Relaxed surfaces of Hf3ZrO8 (I-42m)

Miller indices refer to the conventional cell with roughly a = 5.1 Å, c = 10.5 Å. A slab's termination, or an adsorbate's site, needn't be the most stable one. Unless it was free, the lattice is the bulk crystal's, which may come from another functional.

A (112) slab (9 Hf, 24 O and 3 Zr atoms), relaxed in r2SCAN with the first 20 atoms held:
36
Lattice="6.3226 0 0 0 7.1658 0 0 0 22.7052" pbc="T T F"
O 3.974 0 6.304
O 3.982 3.583 6.308
O 1.151 1.811 6.542
O 1.151 5.355 6.542
Zr 2.107 0 7.135
Hf 2.118 3.583 7.147
Hf 5.184 1.797 7.253
Hf 5.184 5.369 7.253
O 6.023 0 7.817
O 6.013 3.583 7.833
O 3.326 1.796 8.073
O 3.326 5.37 8.073
O 1.855 0 9.218
O 1.866 3.583 9.202
O 5.477 1.782 9.523
O 5.477 5.384 9.523
Hf 0 0 10.104
Hf 3.161 1.791 10.104
Zr 0 3.583 10.104
Hf 3.161 5.374 10.104
O 4.028 0 10.69
O 4.029 3.583 10.706
O 1.277 1.784 10.997
O 1.277 5.382 10.997
O 6.154 0 12.149
O 6.172 3.583 12.142
O 3.437 1.792 12.382
O 3.437 5.374 12.382
Zr 4.279 0 12.963
Hf 4.317 3.583 12.973
Hf 1.043 1.798 13.06
Hf 1.043 5.367 13.06
O 1.97 0 13.675
O 1.998 3.583 13.669
O 5.497 1.837 13.896
O 5.497 5.329 13.896

A (112) slab with F added as an adsorbate (1 F, 9 Hf, 24 O and 3 Zr atoms, net moment 1 μB), relaxed in r2SCAN with the first 20 atoms held:
37
Lattice="6.3226 0 0 0 7.1658 0 0 0 22.7052" pbc="T T F"
O 3.974 0 6.304
O 3.982 3.583 6.308
O 1.151 1.811 6.542
O 1.151 5.355 6.542
Zr 2.107 0 7.135
Hf 2.118 3.583 7.147
Hf 5.184 1.797 7.253
Hf 5.184 5.369 7.253
O 6.023 0 7.817
O 6.013 3.583 7.833
O 3.326 1.796 8.073
O 3.326 5.37 8.073
O 1.855 0 9.218
O 1.866 3.583 9.202
O 5.477 1.782 9.523
O 5.477 5.384 9.523
Hf 0 0 10.104
Hf 3.161 1.791 10.104
Zr 0 3.583 10.104
Hf 3.161 5.374 10.104
O 4.024 3.577 10.579
O 4.026 7.163 10.738
O 1.214 1.816 11.012
O 1.337 5.355 10.976
O 6.207 7.06 12.143
O 6.078 3.808 12.22
O 3.378 1.821 12.34
O 3.462 5.319 12.499
Zr 4.25 0.059 12.967
Hf 1.24 5.317 13.001
Hf 1.055 1.728 13.05
Hf 4.259 3.473 13.15
O 2.094 0.029 13.635
O 1.924 3.502 13.653
O 5.474 1.724 13.765
O 5.785 5.953 14.016
F 4.367 3.982 14.993

A (112) slab with F added as an adsorbate (1 F, 9 Hf, 24 O and 3 Zr atoms, net moment 1 μB), relaxed in r2SCAN with the first 20 atoms held:
37
Lattice="6.3226 0 0 0 7.1658 0 0 0 22.7052" pbc="T T F"
O 5.516 1.834 6.301
O 5.516 5.332 6.301
O 1.979 0 6.533
O 2.001 3.583 6.535
Hf 1.055 1.798 7.143
Hf 1.055 5.367 7.143
Zr 4.287 0 7.239
Hf 4.324 3.583 7.224
O 3.457 1.795 7.812
O 3.457 5.371 7.812
O 6.157 0 8.063
O 6.166 3.583 8.068
O 1.307 1.793 9.202
O 1.307 5.373 9.202
O 4 0 9.522
O 4.001 3.583 9.524
Hf 0 0 10.101
Hf 3.161 1.791 10.101
Zr 0 3.583 10.101
Hf 3.161 5.374 10.101
O 5.446 1.779 10.566
O 5.45 5.386 10.746
O 1.946 0.023 10.997
O 1.836 3.561 10.979
O 3.285 5.264 12.138
O 3.396 1.981 12.209
O 6.104 0.039 12.332
O 6.014 3.533 12.49
Hf 5.236 5.439 12.943
Hf 1.921 3.546 13.001
Hf 5.225 1.688 13.143
Zr 2.119 7.127 13.058
O 1.045 5.399 13.623
O 1.231 1.738 13.662
O 4.032 7.077 13.769
O 3.723 4.162 13.989
F 5.096 2.173 14.99

A (112) slab with F added as an adsorbate (1 F, 9 Hf, 24 O and 3 Zr atoms, net moment 1 μB), relaxed in r2SCAN with the first 20 atoms held:
37
Lattice="6.3226 0 0 0 7.1658 0 0 0 22.7052" pbc="T T F"
O 3.974 0 6.304
O 3.982 3.583 6.308
O 1.151 1.811 6.542
O 1.151 5.355 6.542
Zr 2.107 0 7.135
Hf 2.118 3.583 7.147
Hf 5.184 1.797 7.253
Hf 5.184 5.369 7.253
O 6.023 0 7.817
O 6.013 3.583 7.833
O 3.326 1.796 8.073
O 3.326 5.37 8.073
O 1.855 0 9.218
O 1.866 3.583 9.202
O 5.477 1.782 9.523
O 5.477 5.384 9.523
Hf 0 0 10.104
Hf 3.161 1.791 10.104
Zr 0 3.583 10.104
Hf 3.161 5.374 10.104
O 4.026 7.163 10.569
O 4.021 3.584 10.753
O 1.335 1.771 10.973
O 1.215 5.389 11.012
O 6.097 0.19 12.199
O 6.193 3.447 12.154
O 3.381 5.413 12.345
O 3.45 1.75 12.498
Hf 1.239 1.751 12.999
Hf 4.246 3.649 12.953
Hf 1.056 5.331 13.052
Zr 4.267 7.068 13.172
O 2.103 3.621 13.63
O 1.905 7.098 13.668
O 5.476 5.271 13.767
O 5.74 2.327 13.988
F 4.347 0.345 15.037

A (112) slab (9 Hf, 24 O and 3 Zr atoms), relaxed in r2SCAN with the first 20 atoms held:
36
Lattice="6.3226 0 0 0 7.1658 0 0 0 22.7052" pbc="T T F"
O 5.516 1.834 6.301
O 5.516 5.332 6.301
O 1.979 0 6.533
O 2.001 3.583 6.535
Hf 1.055 1.798 7.143
Hf 1.055 5.367 7.143
Zr 4.287 0 7.239
Hf 4.324 3.583 7.224
O 3.457 1.795 7.812
O 3.457 5.371 7.812
O 6.157 0 8.063
O 6.166 3.583 8.068
O 1.307 1.793 9.202
O 1.307 5.373 9.202
O 4 0 9.522
O 4.001 3.583 9.524
Hf 0 0 10.101
Hf 3.161 1.791 10.101
Zr 0 3.583 10.101
Hf 3.161 5.374 10.101
O 5.445 1.767 10.694
O 5.448 5.379 10.695
O 1.882 0.036 10.99
O 1.893 3.623 11
O 3.325 1.861 12.138
O 3.33 5.431 12.143
O 6.023 3.558 12.357
O 6.035 7.144 12.385
Hf 5.188 1.724 12.955
Hf 5.199 5.294 12.953
Zr 2.113 0.028 13.071
Hf 2.132 3.609 13.057
O 1.152 1.825 13.663
O 1.147 5.362 13.662
O 3.975 0.137 13.913
O 3.992 3.7 13.907
